Relaxed structures from a DFT study of Ta on Nb's site at the 1/2⟨111⟩ screw dislocation in Nb (Im-3m)

They can include metastable forms and reference structures, such as a clean host or a free molecule. Learned potentials proposed many of the starting structures, and made any amorphous part.

The defect in the dipole's cell (Nb404Ta), relaxed in PBEsol with the first 222 atoms held:
405
Lattice="20.0833 -20.8592 1.4861 20.0833 20.8592 -1.4861 0 0 8.5031" pbc="T T T"
Nb 20.99 17.399 -1.175
Nb 27.617 10.427 -0.593
Nb 15.645 8.146 -0.403
Nb 23.69 12.772 -0.394
Nb 19.699 5.807 -0.261
Nb 19.711 10.424 -0.332
Nb 19.703 15.042 -0.294
Nb 15.62 3.591 -0.241
Nb 6.013 5.881 -0.106
Nb 15.473 -1.025 0.122
Nb 10.142 3.651 0.221
Nb 10.147 8.156 0.206
Nb 4.822 -1.022 0.353
Nb 26.31 12.783 0.428
Nb 14.277 5.873 0.534
Nb 11.457 -8.085 0.644
Nb 11.462 -3.385 0.558
Nb 18.362 8.129 0.621
Nb 22.372 10.425 0.586
Nb 18.365 12.718 0.604
Nb 22.359 15.099 0.624
Nb 8.775 1.329 0.714
Nb 4.669 3.598 0.686
Nb 18.316 3.533 0.764
Nb 7.535 -5.726 0.917
Nb 14.212 1.311 0.86
Nb 8.76 5.883 1.038
Nb 18.024 -5.757 1.225
Nb 3.562 -3.392 1.203
Nb 7.447 -1.036 1.178
Nb 18.022 -15.104 1.255
Nb 22.016 -12.722 1.275
Nb 18.009 -10.43 1.293
Nb 14.088 -3.372 1.294
Nb 12.903 8.155 1.34
Nb 14.072 -8.076 1.438
Nb 25.001 10.426 1.438
Nb 3.401 1.272 1.47
Nb 12.898 3.611 1.486
Nb 17.011 10.423 1.508
Nb 24.991 15.132 1.475
Nb 17.003 5.857 1.586
Nb 21.045 8.102 1.573
Nb 21.047 12.747 1.558
Nb 10.149 -10.432 1.682
Nb 10.148 -5.739 1.67
Nb 10.145 -1.034 1.655
Nb 20.99 17.399 1.659
Nb 16.892 1.268 1.823
Nb 7.389 3.617 1.793
Nb 20.809 -19.681 2.008
Nb 6.207 -3.37 2.03
Nb 16.736 -3.391 2.119
Nb 12.847 -1.041 2.131
Nb 20.678 -15.047 2.173
Nb 20.67 -10.429 2.211
Nb 11.53 5.879 2.225
Nb 27.617 10.427 2.242
Nb 16.691 -12.777 2.273
Nb 24.733 -12.705 2.3
Nb 16.692 -8.084 2.259
Nb 2.158 -1.094 2.29
Nb 12.761 -5.727 2.421
Nb 6.077 1.315 2.434
Nb 15.645 8.146 2.431
Nb 23.69 12.772 2.44
Nb 12.764 -10.432 2.472
Nb 19.711 10.424 2.502
Nb 19.703 15.042 2.541
Nb 11.511 1.324 2.578
Nb 15.62 3.591 2.593
Nb 19.699 5.807 2.573
Nb 8.84 -8.084 2.707
Nb 6.013 5.881 2.729
Nb 8.831 -3.384 2.768
Nb 15.473 -1.025 2.956
Nb 10.147 8.156 3.04
Nb 19.392 -17.403 3.054
Nb 19.336 -8.107 3.14
Nb 10.142 3.651 3.055
Nb 23.371 -14.994 3.162
Nb 19.334 -12.752 3.156
Nb 15.388 -5.726 3.211
Nb 4.822 -1.022 3.187
Nb 15.38 -10.431 3.275
Nb 26.31 12.783 3.262
Nb 27.473 -12.699 3.39
Nb 11.462 -3.385 3.392
Nb 14.277 5.873 3.369
Nb 22.372 10.425 3.42
Nb 18.365 12.718 3.439
Nb 11.457 -8.085 3.478
Nb 8.775 1.329 3.548
Nb 4.669 3.598 3.52
Nb 18.362 8.129 3.456
Nb 22.359 15.099 3.459
Nb 18.316 3.533 3.599
Nb 14.212 1.311 3.694
Nb 7.535 -5.726 3.752
Nb 8.76 5.883 3.872
Nb 22.059 -17.322 4
Nb 3.562 -3.392 4.038
Nb 7.447 -1.036 4.012
Nb 18.022 -15.104 4.089
Nb 22.016 -12.722 4.109
Nb 18.009 -10.43 4.128
Nb 18.024 -5.757 4.059
Nb 14.088 -3.372 4.128
Nb 12.903 8.155 4.175
Nb 14.072 -8.076 4.272
Nb 3.401 1.272 4.305
Nb 12.898 3.611 4.321
Nb 17.011 10.423 4.342
Nb 25.001 10.426 4.272
Nb 24.991 15.132 4.309
Nb 17.003 5.857 4.421
Nb 21.044 8.102 4.407
Nb 21.047 12.747 4.392
Nb 10.149 -10.432 4.517
Nb 10.148 -5.739 4.504
Nb 10.145 -1.034 4.489
Nb 20.99 17.399 4.494
Nb 7.389 3.617 4.627
Nb 16.892 1.268 4.657
Nb 20.809 -19.681 4.843
Nb 6.207 -3.37 4.864
Nb 20.678 -15.047 5.007
Nb 20.67 -10.429 5.046
Nb 16.736 -3.391 4.953
Nb 12.847 -1.041 4.966
Nb 16.691 -12.777 5.107
Nb 24.733 -12.705 5.135
Nb 16.692 -8.084 5.093
Nb 2.158 -1.094 5.124
Nb 11.53 5.879 5.059
Nb 27.617 10.427 5.076
Nb 12.764 -10.432 5.306
Nb 12.761 -5.727 5.255
Nb 6.077 1.315 5.268
Nb 15.645 8.146 5.265
Nb 19.711 10.424 5.336
Nb 23.69 12.772 5.275
Nb 11.511 1.324 5.412
Nb 15.62 3.591 5.428
Nb 19.699 5.807 5.407
Nb 19.703 15.042 5.375
Nb 8.84 -8.084 5.541
Nb 8.831 -3.384 5.602
Nb 6.013 5.881 5.563
Nb 15.473 -1.025 5.79
Nb 19.392 -17.404 5.888
Nb 10.142 3.651 5.89
Nb 10.147 8.156 5.874
Nb 23.371 -14.994 5.996
Nb 19.334 -12.752 5.99
Nb 19.336 -8.107 5.975
Nb 15.388 -5.726 6.045
Nb 4.822 -1.022 6.022
Nb 15.38 -10.431 6.11
Nb 26.31 12.783 6.096
Nb 27.473 -12.699 6.225
Nb 11.462 -3.385 6.226
Nb 14.277 5.873 6.203
Nb 11.457 -8.085 6.313
Nb 18.362 8.129 6.29
Nb 22.372 10.425 6.254
Nb 18.365 12.718 6.273
Nb 22.359 15.099 6.293
Nb 8.775 1.329 6.382
Nb 18.316 3.533 6.433
Nb 4.669 3.598 6.355
Nb 14.212 1.311 6.529
Nb 7.535 -5.726 6.586
Nb 8.76 5.883 6.706
Nb 22.059 -17.322 6.834
Nb 7.447 -1.036 6.847
Nb 18.022 -15.104 6.923
Nb 22.016 -12.722 6.943
Nb 18.024 -5.757 6.894
Nb 3.562 -3.392 6.872
Nb 18.009 -10.43 6.962
Nb 14.088 -3.372 6.962
Nb 12.903 8.155 7.009
Nb 14.072 -8.075 7.106
Nb 3.401 1.272 7.139
Nb 25.001 10.426 7.107
Nb 24.991 15.132 7.143
Nb 12.898 3.611 7.155
Nb 21.045 8.102 7.242
Nb 17.011 10.423 7.177
Nb 21.047 12.747 7.226
Nb 10.148 -5.739 7.339
Nb 10.145 -1.034 7.324
Nb 17.003 5.857 7.255
Nb 10.149 -10.432 7.351
Nb 16.892 1.268 7.491
Nb 7.389 3.617 7.461
Nb 20.809 -19.681 7.677
Nb 6.207 -3.37 7.699
Nb 20.678 -15.047 7.841
Nb 16.736 -3.391 7.787
Nb 12.847 -1.041 7.8
Nb 16.691 -12.777 7.942
Nb 20.67 -10.429 7.88
Nb 16.692 -8.084 7.927
Nb 11.53 5.879 7.894
Nb 24.733 -12.705 7.969
Nb 2.158 -1.094 7.958
Nb 12.764 -10.432 8.14
Nb 12.761 -5.727 8.089
Nb 6.077 1.315 8.103
Nb 11.511 1.324 8.247
Nb 8.84 -8.084 8.375
Nb 8.831 -3.384 8.437
Nb 19.392 -17.403 8.723
Nb 23.371 -14.994 8.831
Nb 19.334 -12.752 8.824
Nb 19.336 -8.107 8.809
Nb 15.38 -10.431 8.944
Nb 15.388 -5.726 8.88
Nb 27.473 -12.699 9.059
Nb 22.059 -17.322 9.669
Nb 11.527 10.425 -0.655
Nb 23.689 8.08 -0.38
Nb 15.649 12.701 -0.422
Nb 23.644 3.387 -0.239
Nb 34.174 3.365 -0.151
Nb 19.57 1.177 -0.067
Nb 19.573 19.676 -0.13
Nb 30.227 1.026 0.233
Nb 30.235 5.734 0.21
Nb 27.488 -3.617 0.389
Nb 36.98 -1.276 0.408
Nb 26.31 8.071 0.441
Nb 14.279 10.423 0.45
Nb 26.292 3.371 0.588
Nb 32.933 1.032 0.702
Nb 36.82 3.386 0.676
Nb 22.357 5.752 0.654
Nb 18.322 17.318 0.713
Nb 31.622 -5.888 0.838
Nb 22.242 1.088 0.861
Nb 26.179 -1.312 1.013
Nb 18.139 -1.093 1.016
Nb 32.847 5.72 0.962
Nb 22.066 -3.538 1.113
Nb 35.713 -3.6 1.19
Nb 31.596 -1.333 1.152
Nb 28.925 8.081 1.236
Nb 22.019 -8.134 1.257
Nb 26.103 -5.878 1.344
Nb 28.92 3.383 1.327
Nb 12.908 12.695 1.321
Nb 26.103 -10.428 1.427
Nb 14.072 -12.789 1.452
Nb 35.559 1.017 1.526
Nb 24.992 5.722 1.502
Nb 17.011 14.99 1.55
Nb 30.234 -8.162 1.671
Nb 30.237 -3.656 1.65
Nb 20.987 3.452 1.705
Nb 24.907 1.021 1.758
Nb 20.813 -1.183 1.945
Nb 31.55 3.378 1.947
Nb 34.37 -5.884 1.982
Nb 31.542 8.079 2.007
Nb 20.683 -5.812 2.14
Nb 24.763 -3.594 2.117
Nb 28.869 -1.327 2.135
Nb 11.526 10.426 2.179
Nb 24.736 -8.151 2.281
Nb 34.303 -1.319 2.276
Nb 27.621 5.724 2.295
Nb 38.223 1.089 2.423
Nb 15.648 12.701 2.412
Nb 28.855 -10.431 2.533
Nb 28.852 -5.886 2.484
Nb 23.689 8.08 2.455
Nb 27.533 1.04 2.588
Nb 23.644 3.387 2.595
Nb 34.174 3.365 2.683
Nb 19.573 19.676 2.705
Nb 19.571 1.177 2.767
Nb 32.992 -3.621 2.913
Nb 23.492 -1.273 2.889
Nb 19.394 -3.457 3.008
Nb 30.235 5.733 3.045
Nb 23.379 -5.861 3.126
Nb 30.233 1.031 3.068
Nb 15.39 -15.138 3.239
Nb 23.37 -10.427 3.205
Nb 27.484 -3.617 3.225
Nb 36.981 -1.276 3.242
Nb 26.31 8.071 3.276
Nb 14.279 10.424 3.284
Nb 27.477 -8.159 3.371
Nb 26.292 3.368 3.422
Nb 32.934 1.032 3.536
Nb 36.82 3.386 3.51
Nb 22.357 5.752 3.488
Nb 18.323 17.318 3.547
Nb 31.623 -5.889 3.671
Nb 22.242 1.088 3.696
Nb 32.847 5.721 3.796
Nb 22.066 -3.537 3.948
Nb 26.169 -1.315 3.851
Nb 18.14 -1.093 3.851
Nb 35.713 -3.6 4.024
Nb 31.606 -1.337 3.988
Nb 22.019 -8.134 4.092
Nb 28.925 8.08 4.07
Nb 26.104 -5.876 4.178
Nb 28.92 3.38 4.161
Nb 12.909 12.694 4.156
Nb 14.072 -12.788 4.286
Nb 26.103 -10.428 4.262
Nb 24.993 5.721 4.337
Nb 35.559 1.017 4.361
Nb 17.011 14.99 4.384
Nb 30.234 -8.162 4.505
Nb 30.241 -3.66 4.482
Nb 20.987 3.453 4.539
Nb 24.908 1.021 4.592
Nb 34.37 -5.885 4.816
Nb 20.812 -1.183 4.779
Nb 31.55 3.378 4.782
Nb 31.542 8.078 4.842
Nb 20.683 -5.812 4.974
Nb 24.765 -3.595 4.954
Nb 28.871 -1.33 4.961
Nb 11.527 10.426 5.013
Nb 24.736 -8.15 5.116
Nb 34.303 -1.32 5.111
Nb 27.621 5.723 5.129
Nb 15.649 12.701 5.247
Nb 28.851 -5.886 5.318
Nb 38.223 1.089 5.258
Nb 23.689 8.08 5.289
Nb 28.854 -10.431 5.367
Nb 27.534 1.035 5.42
Nb 23.643 3.387 5.429
Nb 34.174 3.365 5.518
Nb 19.573 19.677 5.539
Nb 19.57 1.177 5.601
Nb 32.995 -3.623 5.747
Nb 23.491 -1.274 5.723
Nb 19.394 -3.457 5.842
Nb 30.231 1.02 5.904
Nb 30.235 5.733 5.879
Nb 23.37 -10.428 6.039
Nb 23.378 -5.861 5.961
Nb 15.39 -15.138 6.073
Nb 27.491 -3.611 6.063
Nb 36.98 -1.276 6.077
Nb 26.31 8.071 6.11
Nb 14.279 10.424 6.119
Nb 27.477 -8.16 6.206
Nb 26.293 3.368 6.255
Nb 36.82 3.386 6.344
Nb 22.357 5.753 6.322
Nb 32.934 1.031 6.37
Nb 18.322 17.318 6.381
Nb 31.625 -5.89 6.505
Nb 22.242 1.088 6.53
Nb 32.847 5.72 6.631
Nb 26.173 -1.313 6.688
Nb 18.14 -1.093 6.685
Nb 22.066 -3.537 6.782
Nb 31.597 -1.34 6.824
Nb 22.019 -8.134 6.926
Nb 35.714 -3.601 6.859
Nb 28.925 8.08 6.904
Nb 26.105 -5.876 7.011
Nb 28.92 3.381 6.994
Nb 12.909 12.694 6.99
Nb 14.072 -12.788 7.121
Nb 26.103 -10.428 7.096
Nb 35.558 1.017 7.195
Nb 24.992 5.722 7.171
Nb 17.011 14.99 7.219
Nb 30.235 -8.162 7.34
Nb 30.244 -3.666 7.317
Nb 24.906 1.023 7.426
Nb 20.987 3.453 7.373
Nb 20.812 -1.183 7.613
Nb 31.55 3.378 7.615
Nb 34.37 -5.885 7.651
Nb 31.542 8.078 7.676
Nb 20.683 -5.812 7.809
Nb 24.764 -3.595 7.788
Ta 28.869 -1.329 7.8
Nb 34.303 -1.319 7.945
Nb 24.736 -8.15 7.951
Nb 27.621 5.723 7.963
Nb 38.223 1.089 8.092
Nb 28.855 -10.431 8.201
Nb 28.852 -5.889 8.154
Nb 27.53 1.046 8.256
Nb 32.992 -3.621 8.584
Nb 23.493 -1.273 8.558
Nb 19.394 -3.457 8.677
Nb 23.379 -5.861 8.795
Nb 15.39 -15.138 8.908
Nb 23.37 -10.427 8.873
Nb 27.478 -8.16 9.04

The defect in the dipole's cell (Nb404Ta), relaxed in PBEsol with the first 222 atoms held:
405
Lattice="20.0833 -20.8592 1.4861 20.0833 20.8592 -1.4861 0 0 8.5031" pbc="T T T"
Nb 20.99 17.399 -1.175
Nb 11.526 10.426 -0.655
Nb 15.645 8.146 -0.403
Nb 15.648 12.7 -0.422
Nb 23.69 12.772 -0.394
Nb 19.711 10.424 -0.332
Nb 19.703 15.042 -0.294
Nb 15.62 3.591 -0.241
Nb 6.013 5.881 -0.106
Nb 19.572 19.676 -0.13
Nb 15.473 -1.025 0.122
Nb 10.142 3.651 0.221
Nb 10.147 8.156 0.206
Nb 4.822 -1.022 0.353
Nb 26.31 12.783 0.428
Nb 14.277 5.873 0.534
Nb 14.278 10.423 0.451
Nb 11.457 -8.085 0.644
Nb 11.462 -3.385 0.558
Nb 18.362 8.129 0.621
Nb 18.365 12.718 0.604
Nb 22.359 15.099 0.624
Nb 8.775 1.329 0.714
Nb 4.669 3.598 0.686
Nb 18.322 17.317 0.713
Nb 7.535 -5.726 0.917
Nb 14.212 1.311 0.86
Nb 8.76 5.883 1.038
Nb 18.024 -5.757 1.225
Nb 3.562 -3.392 1.203
Nb 7.447 -1.036 1.178
Nb 18.022 -15.104 1.255
Nb 22.016 -12.722 1.275
Nb 18.009 -10.43 1.293
Nb 14.088 -3.372 1.294
Nb 12.903 8.155 1.34
Nb 26.103 -10.428 1.428
Nb 14.072 -8.076 1.438
Nb 3.401 1.272 1.47
Nb 12.898 3.611 1.486
Nb 17.011 10.423 1.508
Nb 24.991 15.132 1.475
Nb 17.003 5.857 1.586
Nb 21.047 12.747 1.558
Nb 17.01 14.989 1.551
Nb 10.148 -5.739 1.67
Nb 10.145 -1.034 1.655
Nb 20.99 17.399 1.659
Nb 7.389 3.617 1.793
Nb 20.809 -19.681 2.008
Nb 6.207 -3.37 2.03
Nb 16.736 -3.391 2.119
Nb 12.847 -1.041 2.131
Nb 20.678 -15.047 2.173
Nb 20.67 -10.429 2.211
Nb 11.53 5.879 2.225
Nb 11.526 10.426 2.18
Nb 16.691 -12.777 2.273
Nb 24.733 -12.705 2.3
Nb 16.692 -8.084 2.259
Nb 2.158 -1.094 2.29
Nb 12.761 -5.727 2.421
Nb 6.077 1.315 2.434
Nb 15.645 8.146 2.431
Nb 15.648 12.7 2.413
Nb 23.69 12.772 2.44
Nb 28.855 -10.43 2.534
Nb 19.711 10.424 2.502
Nb 19.703 15.042 2.541
Nb 11.511 1.324 2.578
Nb 15.62 3.591 2.593
Nb 8.84 -8.084 2.707
Nb 6.013 5.881 2.729
Nb 19.572 19.676 2.705
Nb 8.831 -3.384 2.768
Nb 15.473 -1.025 2.956
Nb 10.147 8.156 3.04
Nb 19.392 -17.403 3.054
Nb 19.336 -8.107 3.14
Nb 10.142 3.651 3.055
Nb 23.371 -14.994 3.162
Nb 19.334 -12.752 3.156
Nb 23.37 -10.428 3.205
Nb 15.388 -5.726 3.211
Nb 4.822 -1.022 3.187
Nb 15.38 -10.431 3.275
Nb 14.278 10.423 3.285
Nb 26.31 12.783 3.262
Nb 27.473 -12.699 3.39
Nb 11.462 -3.385 3.392
Nb 14.277 5.873 3.369
Nb 18.365 12.718 3.439
Nb 11.457 -8.085 3.478
Nb 8.775 1.329 3.548
Nb 4.669 3.598 3.52
Nb 18.362 8.129 3.456
Nb 22.359 15.099 3.459
Nb 18.322 17.317 3.547
Nb 14.212 1.311 3.694
Nb 7.535 -5.726 3.752
Nb 8.76 5.883 3.872
Nb 22.059 -17.322 4
Nb 3.562 -3.392 4.038
Nb 7.447 -1.036 4.012
Nb 18.022 -15.104 4.089
Nb 22.016 -12.722 4.109
Nb 18.009 -10.43 4.128
Nb 18.024 -5.757 4.059
Nb 14.088 -3.372 4.128
Nb 12.903 8.155 4.175
Nb 26.103 -10.428 4.262
Nb 14.072 -8.076 4.272
Nb 3.401 1.272 4.305
Nb 12.898 3.611 4.321
Nb 17.011 10.423 4.342
Nb 24.991 15.132 4.309
Nb 17.003 5.857 4.421
Nb 21.047 12.747 4.392
Nb 17.01 14.989 4.386
Nb 10.148 -5.739 4.504
Nb 10.145 -1.034 4.489
Nb 20.99 17.399 4.494
Nb 7.389 3.617 4.627
Nb 20.809 -19.681 4.843
Nb 6.207 -3.37 4.864
Nb 20.678 -15.047 5.007
Nb 20.67 -10.429 5.046
Nb 16.736 -3.391 4.953
Nb 12.847 -1.041 4.966
Nb 11.526 10.426 5.014
Nb 16.691 -12.777 5.107
Nb 24.733 -12.705 5.135
Nb 16.692 -8.084 5.093
Nb 2.158 -1.094 5.124
Nb 11.53 5.879 5.059
Nb 15.648 12.7 5.247
Nb 12.761 -5.727 5.255
Nb 6.077 1.315 5.268
Nb 15.645 8.146 5.265
Nb 19.711 10.424 5.336
Nb 23.69 12.772 5.275
Nb 28.855 -10.43 5.368
Nb 11.511 1.324 5.412
Nb 15.62 3.591 5.428
Nb 19.703 15.042 5.375
Nb 8.84 -8.084 5.541
Nb 19.572 19.676 5.539
Nb 8.831 -3.384 5.602
Nb 6.013 5.881 5.563
Nb 15.473 -1.025 5.79
Nb 19.392 -17.404 5.888
Nb 10.142 3.651 5.89
Nb 10.147 8.156 5.874
Nb 23.371 -14.994 5.996
Nb 19.334 -12.752 5.99
Nb 23.37 -10.427 6.039
Nb 19.336 -8.107 5.975
Nb 15.388 -5.726 6.045
Nb 4.822 -1.022 6.022
Nb 15.38 -10.431 6.11
Nb 14.278 10.423 6.12
Nb 26.31 12.783 6.096
Nb 27.473 -12.699 6.225
Nb 11.462 -3.385 6.226
Nb 14.277 5.873 6.203
Nb 11.457 -8.085 6.313
Nb 18.362 8.129 6.29
Nb 18.365 12.718 6.273
Nb 22.359 15.099 6.293
Nb 8.775 1.329 6.382
Nb 4.669 3.598 6.355
Nb 18.322 17.317 6.382
Nb 14.212 1.311 6.529
Nb 7.535 -5.726 6.586
Nb 8.76 5.883 6.706
Nb 22.059 -17.322 6.834
Nb 7.447 -1.036 6.847
Nb 18.022 -15.104 6.923
Nb 22.016 -12.722 6.943
Nb 18.024 -5.757 6.894
Nb 3.562 -3.392 6.872
Nb 18.009 -10.43 6.962
Nb 14.088 -3.372 6.962
Nb 12.903 8.155 7.009
Nb 26.103 -10.428 7.097
Nb 14.072 -8.075 7.106
Nb 3.401 1.272 7.139
Nb 24.991 15.132 7.143
Nb 12.898 3.611 7.155
Nb 17.011 10.423 7.177
Nb 21.047 12.747 7.226
Nb 17.01 14.989 7.22
Nb 10.148 -5.739 7.339
Nb 10.145 -1.034 7.324
Nb 17.003 5.857 7.255
Nb 7.389 3.617 7.461
Nb 20.809 -19.681 7.677
Nb 6.207 -3.37 7.699
Nb 20.678 -15.047 7.841
Nb 16.736 -3.391 7.787
Nb 12.847 -1.041 7.8
Nb 16.691 -12.777 7.942
Nb 20.67 -10.429 7.88
Nb 16.692 -8.084 7.927
Nb 11.53 5.879 7.894
Nb 24.733 -12.705 7.969
Nb 2.158 -1.094 7.958
Nb 12.761 -5.727 8.089
Nb 6.077 1.315 8.103
Nb 28.855 -10.43 8.202
Nb 11.511 1.324 8.247
Nb 8.84 -8.084 8.375
Nb 8.831 -3.384 8.437
Nb 19.392 -17.403 8.723
Nb 23.371 -14.994 8.831
Nb 19.334 -12.752 8.824
Nb 19.336 -8.107 8.809
Nb 15.38 -10.431 8.944
Nb 23.37 -10.427 8.874
Nb 15.388 -5.726 8.88
Nb 27.473 -12.699 9.059
Nb 22.059 -17.322 9.669
Nb 27.618 10.427 -0.592
Nb 23.689 8.081 -0.379
Nb 19.698 5.808 -0.262
Nb 23.639 3.391 -0.241
Nb 34.176 3.366 -0.152
Nb 19.569 1.177 -0.068
Nb 30.249 1.022 0.221
Nb 30.232 5.73 0.209
Nb 27.485 -3.616 0.393
Nb 36.981 -1.277 0.408
Nb 26.309 8.071 0.442
Nb 26.284 3.376 0.589
Nb 22.373 10.425 0.586
Nb 32.939 1.031 0.703
Nb 36.821 3.387 0.676
Nb 22.356 5.754 0.654
Nb 31.622 -5.889 0.842
Nb 18.316 3.533 0.765
Nb 22.242 1.089 0.862
Nb 26.174 -1.311 1.016
Nb 18.139 -1.093 1.017
Nb 32.845 5.72 0.96
Nb 22.066 -3.537 1.114
Nb 35.714 -3.603 1.193
Nb 31.611 -1.338 1.164
Nb 28.924 8.079 1.235
Nb 22.019 -8.134 1.258
Nb 26.104 -5.877 1.344
Nb 28.915 3.367 1.315
Nb 12.908 12.694 1.323
Nb 25.002 10.427 1.438
Nb 14.071 -12.788 1.451
Nb 35.561 1.018 1.526
Nb 24.992 5.724 1.505
Nb 21.045 8.103 1.573
Nb 10.149 -10.433 1.682
Nb 30.234 -8.161 1.673
Nb 30.239 -3.655 1.658
Nb 24.915 1.025 1.748
Nb 20.985 3.454 1.704
Nb 16.891 1.268 1.823
Nb 20.811 -1.183 1.945
Nb 31.55 3.379 1.944
Nb 34.369 -5.886 1.985
Nb 31.541 8.077 2.006
Nb 20.683 -5.812 2.14
Nb 24.762 -3.593 2.119
Nb 28.871 -1.326 2.133
Nb 27.618 10.427 2.242
Nb 24.737 -8.15 2.282
Nb 34.306 -1.32 2.279
Nb 27.622 5.72 2.294
Nb 38.224 1.089 2.424
Nb 12.764 -10.433 2.471
Nb 28.851 -5.884 2.488
Nb 23.689 8.081 2.455
Nb 27.539 1.036 2.586
Nb 23.643 3.387 2.594
Nb 19.698 5.808 2.573
Nb 34.175 3.366 2.683
Nb 19.57 1.177 2.766
Nb 32.994 -3.623 2.92
Nb 23.491 -1.27 2.886
Nb 19.394 -3.458 3.008
Nb 30.232 5.731 3.042
Nb 23.378 -5.862 3.127
Nb 30.242 1.029 3.057
Nb 15.39 -15.138 3.239
Nb 27.485 -3.614 3.226
Nb 36.981 -1.277 3.243
Nb 26.31 8.071 3.277
Nb 27.478 -8.159 3.373
Nb 26.292 3.367 3.423
Nb 22.373 10.425 3.42
Nb 32.937 1.032 3.537
Nb 36.82 3.387 3.51
Nb 22.357 5.753 3.488
Nb 18.317 3.533 3.599
Nb 31.621 -5.888 3.675
Nb 22.242 1.089 3.694
Nb 32.845 5.721 3.796
Nb 22.066 -3.538 3.949
Nb 26.169 -1.315 3.852
Nb 18.14 -1.093 3.851
Nb 35.714 -3.603 4.027
Nb 31.608 -1.335 3.997
Nb 22.019 -8.134 4.092
Nb 28.925 8.078 4.069
Nb 26.104 -5.876 4.179
Nb 28.92 3.379 4.155
Nb 12.908 12.694 4.157
Nb 14.071 -12.789 4.286
Nb 24.993 5.721 4.338
Nb 25.002 10.426 4.272
Nb 35.56 1.018 4.361
Nb 21.045 8.103 4.407
Nb 10.149 -10.433 4.517
Nb 30.234 -8.16 4.508
Nb 30.24 -3.657 4.492
Nb 20.986 3.453 4.538
Nb 24.906 1.022 4.586
Nb 16.891 1.268 4.657
Nb 34.369 -5.885 4.819
Nb 20.811 -1.183 4.778
Nb 31.549 3.377 4.78
Nb 31.541 8.079 4.841
Nb 20.683 -5.812 4.974
Nb 24.762 -3.592 4.955
Nb 28.873 -1.332 4.968
Nb 24.737 -8.15 5.116
Nb 34.306 -1.32 5.113
Nb 27.619 5.718 5.13
Nb 27.618 10.427 5.076
Nb 12.764 -10.432 5.306
Nb 28.851 -5.884 5.323
Nb 38.224 1.089 5.258
Nb 23.69 8.079 5.29
Nb 27.536 1.033 5.41
Nb 23.644 3.388 5.428
Nb 19.698 5.808 5.407
Nb 34.175 3.366 5.517
Nb 19.569 1.177 5.601
Nb 23.491 -1.273 5.722
Nb 32.994 -3.623 5.754
Nb 19.394 -3.458 5.842
Nb 30.235 1.027 5.894
Nb 30.232 5.732 5.877
Nb 23.379 -5.86 5.962
Nb 15.39 -15.137 6.073
Nb 27.483 -3.615 6.062
Nb 36.981 -1.276 6.077
Nb 26.31 8.071 6.111
Nb 27.478 -8.159 6.207
Nb 26.294 3.358 6.262
Nb 36.821 3.387 6.344
Nb 22.356 5.754 6.322
Nb 22.373 10.426 6.254
Nb 32.935 1.032 6.37
Nb 18.316 3.533 6.433
Nb 31.622 -5.889 6.51
Nb 22.238 1.089 6.527
Nb 32.845 5.721 6.63
Nb 26.177 -1.304 6.692
Nb 18.139 -1.094 6.685
Nb 22.065 -3.537 6.783
Nb 31.611 -1.336 6.831
Nb 22.019 -8.134 6.927
Nb 35.714 -3.603 6.861
Nb 28.924 8.078 6.903
Nb 26.104 -5.876 7.014
Nb 28.92 3.372 6.992
Nb 12.908 12.694 6.991
Nb 14.071 -12.789 7.12
Nb 25.002 10.426 7.107
Nb 35.561 1.018 7.194
Nb 24.993 5.721 7.17
Nb 21.045 8.103 7.241
Nb 30.234 -8.16 7.342
Nb 30.242 -3.659 7.326
Nb 10.149 -10.433 7.351
Nb 24.893 1.025 7.42
Nb 20.985 3.454 7.373
Nb 16.892 1.268 7.491
Nb 20.811 -1.182 7.613
Nb 31.552 3.378 7.613
Nb 34.369 -5.886 7.654
Nb 31.541 8.078 7.675
Nb 20.683 -5.812 7.809
Nb 24.763 -3.591 7.788
Nb 28.882 -1.335 7.805
Nb 34.307 -1.321 7.947
Nb 24.736 -8.15 7.951
Nb 27.62 5.72 7.962
Nb 12.765 -10.432 8.14
Nb 38.224 1.089 8.092
Nb 28.851 -5.885 8.157
Ta 27.531 1.038 8.249
Nb 32.995 -3.623 8.589
Nb 23.49 -1.271 8.557
Nb 19.394 -3.457 8.677
Nb 23.379 -5.861 8.796
Nb 15.39 -15.138 8.907
Nb 27.478 -8.159 9.042
